Relaxed structures: Pnma GeSe(001) on Pna21 ZnGeN2(010)

2 cells of GeSe(001) on 3 of ZnGeN2(010), with [010] along [101]; the film is strained by +4.5% and −1.9% in the plane and −0.4% along its normal. The learned potential PET-MAD placed the film on the substrate, for up to three pairs of terminations. DFT then relaxed up to 6 Å on each side of the interface, with the rest of the substrate held and the rest of the film rigid, and the same atoms of each slab alone.

The interface (76 Ge, 72 N, 40 Se and 36 Zn atoms), relaxed in r2SCAN+rVV10:
224
Lattice="5.1819 5.4392 0 -10.3639 5.4392 0 0 0 56" pbc="T T F"
N -2.019 2.27 6.919
N -7.201 7.709 6.919
N -2.019 7.709 6.919
Zn -0.15 2.155 7.225
N -9.614 5.844 7.201
N -4.432 5.844 7.201
N 0.75 5.844 7.201
Zn -5.332 7.594 7.225
Zn -0.15 7.594 7.225
Ge -7.866 6.152 7.365
Ge -2.684 6.152 7.365
Ge 2.498 6.152 7.365
Zn -2.603 3.211 8.615
Zn 2.579 3.211 8.615
N -7.032 5.062 8.573
N -1.85 5.062 8.573
N 3.332 5.062 8.573
Zn -2.603 8.65 8.615
Ge -5.17 5.018 8.67
Ge 0.012 5.018 8.67
Ge -5.17 10.457 8.67
N -4.629 3.254 8.775
N 0.553 3.254 8.775
N -4.629 8.693 8.775
N -9.811 5.97 10.195
N -4.629 5.97 10.195
N 0.553 5.97 10.195
Ge -0.008 2.307 10.294
Zn -7.775 5.901 10.334
Zn -2.593 5.901 10.334
Zn 2.589 5.901 10.334
Ge -5.19 7.746 10.294
Ge -0.008 7.746 10.294
N -1.869 2.367 10.372
N -7.051 7.806 10.372
N -1.868 7.806 10.372
N -4.451 3.08 11.798
N 0.731 3.08 11.798
N -4.451 8.519 11.798
Ge -2.591 3.138 11.893
Ge 2.591 3.138 11.893
Zn -5.178 4.986 11.886
Zn 0.004 4.986 11.886
Ge -2.591 8.577 11.893
Zn -5.178 10.426 11.886
N -7.212 4.909 11.99
N -2.03 4.909 11.99
N 3.152 4.909 11.99
N -2.03 2.189 13.399
N -7.212 7.628 13.399
N -2.03 7.628 13.399
Zn 0.004 2.267 13.502
Ge -7.773 5.858 13.495
Ge -2.591 5.857 13.495
Ge 2.591 5.857 13.495
Zn -5.178 7.706 13.502
Zn 0.004 7.706 13.502
N -9.633 5.799 13.59
N -4.451 5.799 13.59
N 0.73 5.799 13.59
N -7.042 5.079 15.008
N -1.86 5.079 15.008
N 3.321 5.079 15.008
Zn -2.587 3.172 15.096
Zn 2.595 3.172 15.096
Ge -5.182 5.021 15.103
Ge 0 5.021 15.103
Zn -2.587 8.612 15.096
Ge -5.182 10.46 15.103
N -4.621 3.25 15.2
N 0.561 3.25 15.2
N -4.621 8.689 15.2
N -9.803 5.97 16.608
N -4.621 5.97 16.608
N 0.561 5.97 16.608
Ge 0 2.301 16.705
Zn -7.769 5.892 16.712
Zn -2.587 5.892 16.712
Zn 2.595 5.892 16.712
Ge -5.182 7.741 16.705
Ge 0 7.741 16.705
N -1.86 2.36 16.8
N -7.042 7.799 16.8
N -1.86 7.799 16.8
N -4.451 3.08 18.218
N 0.731 3.08 18.218
N -4.451 8.519 18.218
Ge -2.591 3.138 18.313
Ge 2.591 3.138 18.313
Zn -5.178 4.986 18.306
Zn 0.004 4.986 18.306
Ge -2.591 8.577 18.313
Zn -5.178 10.426 18.306
N -7.212 4.909 18.41
N -2.03 4.909 18.41
N 3.152 4.909 18.41
N -2.03 2.189 19.818
N -7.212 7.628 19.818
N -2.03 7.628 19.818
Zn 0.001 2.266 19.915
Ge -7.781 5.859 19.91
Ge -2.585 5.856 19.914
Ge 2.591 5.858 19.92
Zn -5.178 7.709 19.917
Zn 0.004 7.699 19.914
N -9.64 5.807 20.007
N -4.445 5.803 19.984
N 0.731 5.798 20.019
N -7.049 5.086 21.415
N -1.85 5.068 21.426
N 3.307 5.1 21.448
Zn -2.569 3.173 21.533
Zn 2.596 3.176 21.497
Ge -5.195 5.025 21.48
Ge 0.01 5.006 21.528
Zn -2.603 8.633 21.481
Ge -5.194 10.477 21.521
N 0.548 3.23 21.614
N -4.596 3.259 21.608
N -4.632 8.707 21.599
N -4.607 5.984 22.945
N -9.813 5.983 23.036
Zn -2.594 5.894 23.113
N 0.554 5.951 23.057
Ge 0.011 7.722 23.075
Ge -5.137 7.751 23.129
N -1.838 7.767 23.131
Ge 0.003 2.307 23.162
Zn -7.797 5.926 23.161
Zn 2.603 5.935 23.224
N -7.009 7.785 23.233
N -1.867 2.402 23.31
Ge 2.524 3.432 24.464
N 0.759 3.175 24.583
Zn -5.374 5.096 24.583
N -4.343 8.503 24.61
Ge -2.538 8.734 24.568
Zn -5.224 10.275 24.626
N -4.479 3.038 24.665
Zn -0.123 4.953 24.736
Ge -2.607 3.192 24.817
N -7.257 4.997 24.814
N -2.16 4.993 24.934
N 3.245 4.978 24.877
Ge -3.587 5.813 25.996
Ge -0.6 7.951 26.124
Se -1.512 2.333 26.858
Se 0.552 5.833 27.004
Se -5.023 4.122 27.754
Ge -7.016 5.838 27.804
Se -2.749 7.003 27.861
Ge -4.644 8.684 27.974
Ge -1.039 4.361 28.512
Ge -3.223 1.794 28.708
Se 0.895 2.958 29.408
Se -8.323 4.54 29.586
Se 3.599 5.504 29.55
Se -5.859 7.219 29.679
Ge -3.978 5.547 30.266
Ge -1.344 8.23 30.274
Ge -0.173 1.455 31.203
Ge 2.327 4.092 31.248
Se -1.963 3.159 31.95
Se 0.628 5.879 31.95
Se -5.483 4.332 31.98
Se -2.889 7.071 31.97
Ge -7.32 6.031 32.436
Ge -4.729 8.75 32.436
Ge -3.429 1.951 33.668
Ge -0.838 4.671 33.668
Se 0.967 2.929 34.231
Se -8.443 4.518 34.154
Se 3.558 5.648 34.231
Se -5.852 7.237 34.154
Ge -4.038 5.502 34.709
Ge -1.447 8.222 34.709
Ge -0.155 1.416 35.946
Ge 2.436 4.136 35.946
Se -5.511 4.294 36.427
Se -2.92 7.014 36.427
Se -1.963 3.159 36.503
Se 0.628 5.879 36.503
Ge -7.32 6.031 36.989
Ge -4.729 8.75 36.989
Ge -3.429 1.951 38.221
Ge -0.838 4.671 38.221
Se -8.443 4.518 38.707
Se -5.852 7.237 38.707
Se 0.967 2.929 38.784
Se 3.558 5.648 38.784
Ge -4.038 5.502 39.262
Ge -1.447 8.222 39.262
Ge -0.155 1.416 40.499
Ge 2.436 4.136 40.499
Se -5.511 4.294 40.98
Se -2.92 7.014 40.98
Se -1.963 3.159 41.056
Se 0.628 5.879 41.056
Ge -7.32 6.031 41.542
Ge -4.729 8.75 41.542
Ge -3.429 1.951 42.774
Ge -0.838 4.671 42.774
Se 0.967 2.929 43.337
Se -8.443 4.518 43.26
Se 3.558 5.648 43.337
Se -5.852 7.237 43.26
Ge -4.035 5.556 43.949
Ge -1.444 8.275 43.949
Ge -0.103 1.358 45.024
Ge 2.488 4.078 45.024
Se -1.949 3.095 45.663
Se -5.53 4.382 45.655
Se 0.643 5.815 45.663
Se -2.94 7.102 45.655
Ge -7.325 6.141 46.199
Ge -4.734 8.861 46.199
Ge -3.417 1.887 47.352
Ge -0.826 4.607 47.352
Se 1 2.813 47.763
Se 3.591 5.532 47.763
Se -8.383 4.589 47.907
Se -5.792 7.308 47.907
Ge 0.419 0.745 49.15
Ge 3.01 3.464 49.15

The strained slab of Pnma GeSe(001) alone (40 Ge and 40 Se atoms), relaxed in r2SCAN+rVV10:
80
Lattice="5.1819 5.4392 0 -10.3639 5.4392 0 0 0 38.4" pbc="T T F"
Ge -3.498 4.837 7.673
Ge -0.908 7.558 7.67
Se -1.92 3.229 8.88
Se 0.67 5.95 8.879
Se -5.484 4.154 9.091
Se -2.892 6.874 9.091
Ge -7.313 5.959 9.432
Ge -4.722 8.679 9.432
Ge -3.456 2.072 10.606
Ge -0.866 4.793 10.606
Se 0.915 3.02 11.111
Se -8.462 4.464 11.138
Se 3.507 5.74 11.112
Se -5.871 7.185 11.138
Ge -4.015 5.428 11.78
Ge -1.424 8.148 11.78
Ge -0.183 1.472 12.831
Ge 2.407 4.192 12.831
Se -1.981 3.17 13.531
Se -5.546 4.291 13.471
Se 0.61 5.889 13.531
Se -2.956 7.011 13.47
Ge -7.338 6.041 14.017
Ge -4.748 8.761 14.017
Ge -3.447 1.962 15.249
Ge -0.856 4.681 15.249
Se -8.461 4.528 15.735
Se -5.87 7.248 15.735
Se 0.948 2.939 15.812
Se 3.539 5.659 15.812
Ge -4.056 5.513 16.29
Ge -1.465 8.232 16.29
Ge -0.173 1.427 17.527
Ge 2.418 4.146 17.527
Se -5.529 4.305 18.008
Se -2.938 7.024 18.008
Se -1.981 3.17 18.084
Se 0.61 5.889 18.084
Ge -7.338 6.041 18.57
Ge -4.748 8.761 18.57
Ge -3.447 1.962 19.802
Ge -0.856 4.681 19.802
Se -8.461 4.528 20.288
Se -5.87 7.248 20.288
Se 0.948 2.939 20.365
Se 3.539 5.659 20.365
Ge -4.056 5.513 20.843
Ge -1.465 8.232 20.843
Ge -0.173 1.427 22.08
Ge 2.418 4.146 22.08
Se -1.981 3.17 22.637
Se -5.529 4.305 22.561
Se 0.61 5.889 22.637
Se -2.938 7.024 22.561
Ge -7.338 6.041 23.123
Ge -4.748 8.761 23.123
Ge -3.447 1.962 24.355
Ge -0.856 4.681 24.355
Se -8.461 4.528 24.841
Se -5.87 7.248 24.841
Se 0.948 2.939 24.918
Se 3.539 5.659 24.918
Ge -4.053 5.566 25.53
Ge -1.462 8.286 25.53
Ge -0.121 1.368 26.605
Ge 2.47 4.088 26.605
Se -1.967 3.106 27.244
Se -5.549 4.393 27.236
Se 0.624 5.825 27.244
Se -2.958 7.112 27.236
Ge -7.344 6.151 27.78
Ge -4.753 8.871 27.78
Ge -3.435 1.898 28.933
Ge -0.844 4.617 28.933
Se 0.982 2.823 29.344
Se 3.573 5.543 29.344
Se -8.401 4.599 29.488
Se -5.81 7.319 29.488
Ge 0.4 0.755 30.731
Ge 2.991 3.475 30.731

The interface (76 Ge, 72 N, 40 Se and 36 Zn atoms), relaxed in r2SCAN+rVV10:
224
Lattice="5.1819 5.4392 0 -10.3639 5.4392 0 0 0 56" pbc="T T F"
N -4.477 3.039 6.948
N 0.705 3.039 6.948
N -4.477 8.478 6.948
N -7.203 4.91 7.201
N -2.021 4.91 7.201
N 3.161 4.91 7.201
Zn -5.297 4.74 7.267
Zn -0.115 4.74 7.267
Zn -5.297 10.179 7.267
Ge -2.808 3.295 7.357
Ge 2.374 3.295 7.357
Ge -2.808 8.734 7.357
N -2.013 2.18 8.572
Zn -0.003 2.222 8.628
N -7.195 7.619 8.572
N -2.013 7.619 8.572
Zn -5.185 7.662 8.628
Zn -0.003 7.662 8.628
Ge -7.784 5.865 8.677
Ge -2.602 5.865 8.677
Ge 2.58 5.865 8.677
N -9.641 5.786 8.783
N -4.459 5.786 8.783
N 0.723 5.786 8.783
N -7.049 5.092 10.206
N -1.867 5.092 10.206
N 3.314 5.092 10.206
Zn -2.597 3.19 10.334
Zn 2.585 3.19 10.334
Ge -5.187 5.018 10.313
Ge -0.005 5.018 10.313
Zn -2.597 8.63 10.334
Ge -5.187 10.457 10.313
N -4.631 3.241 10.386
N 0.551 3.241 10.386
N -4.631 8.68 10.386
N -9.803 5.97 11.805
N -4.621 5.97 11.805
N 0.561 5.97 11.805
Ge 0 2.301 11.901
Zn -7.769 5.892 11.909
Zn -2.587 5.892 11.909
Zn 2.595 5.892 11.909
Ge -5.182 7.741 11.901
Ge 0 7.741 11.901
N -1.86 2.36 11.997
N -7.042 7.799 11.997
N -1.86 7.799 11.997
N -4.451 3.08 13.415
N 0.731 3.08 13.415
N -4.451 8.519 13.415
Ge -2.591 3.138 13.51
Ge 2.591 3.138 13.51
Zn -5.178 4.986 13.502
Zn 0.004 4.986 13.502
Ge -2.591 8.577 13.51
Zn -5.178 10.426 13.502
N -7.212 4.909 13.606
N -2.03 4.909 13.606
N 3.152 4.909 13.606
N -2.03 2.189 15.015
N -7.212 7.628 15.015
N -2.03 7.628 15.015
Zn 0.004 2.267 15.119
Ge -7.773 5.858 15.111
Ge -2.591 5.857 15.111
Ge 2.591 5.857 15.111
Zn -5.178 7.706 15.119
Zn 0.004 7.706 15.119
N -9.633 5.799 15.207
N -4.451 5.799 15.207
N 0.73 5.799 15.207
N -7.042 5.079 16.624
N -1.86 5.079 16.624
N 3.321 5.079 16.624
Zn -2.587 3.172 16.712
Zn 2.595 3.172 16.712
Ge -5.182 5.021 16.72
Ge 0 5.021 16.72
Zn -2.587 8.612 16.712
Ge -5.182 10.46 16.72
N -4.621 3.25 16.816
N 0.561 3.25 16.816
N -4.621 8.689 16.816
N -9.803 5.97 18.225
N -4.621 5.97 18.225
N 0.561 5.97 18.225
Ge 0 2.301 18.321
Zn -7.769 5.892 18.328
Zn -2.587 5.892 18.328
Zn 2.595 5.892 18.328
Ge -5.182 7.741 18.321
Ge 0 7.741 18.321
N -1.86 2.36 18.416
N -7.042 7.799 18.416
N -1.86 7.799 18.416
N -4.451 3.08 19.834
N 0.731 3.08 19.834
N -4.451 8.519 19.834
Ge -2.591 3.137 19.925
Ge 2.592 3.13 19.933
Zn -5.182 4.982 19.914
Zn 0.001 4.98 19.913
Ge -2.589 8.579 19.933
Zn -5.17 10.423 19.924
N -7.213 4.91 20.021
N -2.029 4.906 20.008
N 3.159 4.9 20.012
N -2.019 2.179 21.421
N -7.217 7.636 21.445
N -2.036 7.64 21.436
Zn 0.016 2.241 21.54
Ge -7.765 5.854 21.528
Ge -2.602 5.874 21.496
Ge 2.601 5.85 21.502
Zn -5.176 7.708 21.52
Zn -0.013 7.694 21.518
N -9.627 5.781 21.628
N -4.46 5.807 21.596
N 0.743 5.789 21.619
N -7.028 5.086 23.05
N -1.867 5.089 22.994
N 3.334 5.051 23.015
Zn -2.579 3.21 23.097
Ge -5.162 5.012 23.131
Ge -0.025 4.991 23.094
Zn 2.558 3.176 23.202
N -4.587 3.254 23.174
Zn -2.531 8.623 23.239
Ge -5.166 10.47 23.176
N 0.516 3.228 23.281
N -4.565 8.713 23.268
Ge -5.363 7.58 24.477
N 0.561 5.915 24.63
Zn 2.539 5.925 24.562
N -4.547 5.97 24.597
Zn -7.891 6.08 24.602
Zn -2.612 6.116 24.633
N -9.826 5.974 24.661
Ge 0.006 7.778 24.698
Ge -0.093 2.244 24.773
N -1.948 2.358 24.818
N -7.052 7.794 24.846
N -1.769 7.857 24.893
Ge -0.743 5.202 26.061
Ge -3.222 2.686 26.221
Se 0.756 3.268 26.803
Se 3.002 6.25 27.513
Se -0.384 6.857 27.832
Se -3.027 4.346 27.908
Ge -2.304 8.512 27.88
Ge -4.988 5.941 27.961
Ge -0.673 2.402 28.842
Ge 1.435 5.793 29.478
Se -9.598 5.882 29.524
Se 3.109 3.294 29.578
Se -6.191 4.443 29.667
Se -3.634 7.26 29.703
Ge -1.749 5.58 30.327
Ge -4.328 2.898 30.372
Ge -5.629 9.739 31.198
Ge -8.14 7.099 31.275
Se 0.369 3.268 32.096
Se -3.208 4.355 32.054
Se 2.96 5.988 32.096
Se -0.627 7.113 32.054
Ge -4.989 6.14 32.582
Ge -2.398 8.859 32.582
Ge -1.097 2.06 33.814
Ge 1.494 4.78 33.814
Se -6.111 4.627 34.299
Se -3.52 7.346 34.299
Se -9.657 5.757 34.377
Se -7.066 8.477 34.377
Ge -4.298 2.892 34.855
Ge -1.707 5.611 34.855
Ge -8.187 6.965 36.092
Ge -5.596 9.684 36.092
Se 0.369 3.268 36.649
Se -3.18 4.403 36.573
Se 2.96 5.988 36.649
Se -0.589 7.123 36.573
Ge -4.989 6.14 37.135
Ge -2.398 8.859 37.135
Ge -1.097 2.06 38.367
Ge 1.494 4.78 38.367
Se -6.111 4.627 38.853
Se -9.657 5.757 38.93
Se -3.52 7.346 38.853
Se -7.066 8.477 38.93
Ge -4.298 2.892 39.408
Ge -1.707 5.611 39.408
Ge -8.187 6.965 40.645
Ge -5.596 9.684 40.645
Se -3.18 4.403 41.126
Se -0.589 7.123 41.126
Se 0.369 3.268 41.202
Se 2.96 5.988 41.202
Ge -4.989 6.14 41.688
Ge -2.398 8.859 41.688
Ge -1.097 2.06 42.92
Ge 1.494 4.78 42.92
Se -6.111 4.627 43.406
Se -3.52 7.346 43.406
Se -9.657 5.757 43.483
Se -7.066 8.477 43.483
Ge -4.294 2.945 44.095
Ge -1.703 5.665 44.095
Ge -8.136 6.906 45.17
Ge -5.545 9.626 45.17
Se 0.383 3.204 45.809
Se -3.199 4.491 45.801
Se 2.974 5.924 45.809
Se -0.608 7.211 45.801
Ge -4.994 6.25 46.345
Ge -2.403 8.97 46.345
Ge -1.085 1.996 47.498
Ge 1.506 4.716 47.498
Se -9.623 5.641 47.909
Se -7.032 8.361 47.909
Se -6.052 4.698 48.053
Se -3.461 7.417 48.053
Ge -7.614 6.293 49.296
Ge -5.023 9.013 49.296
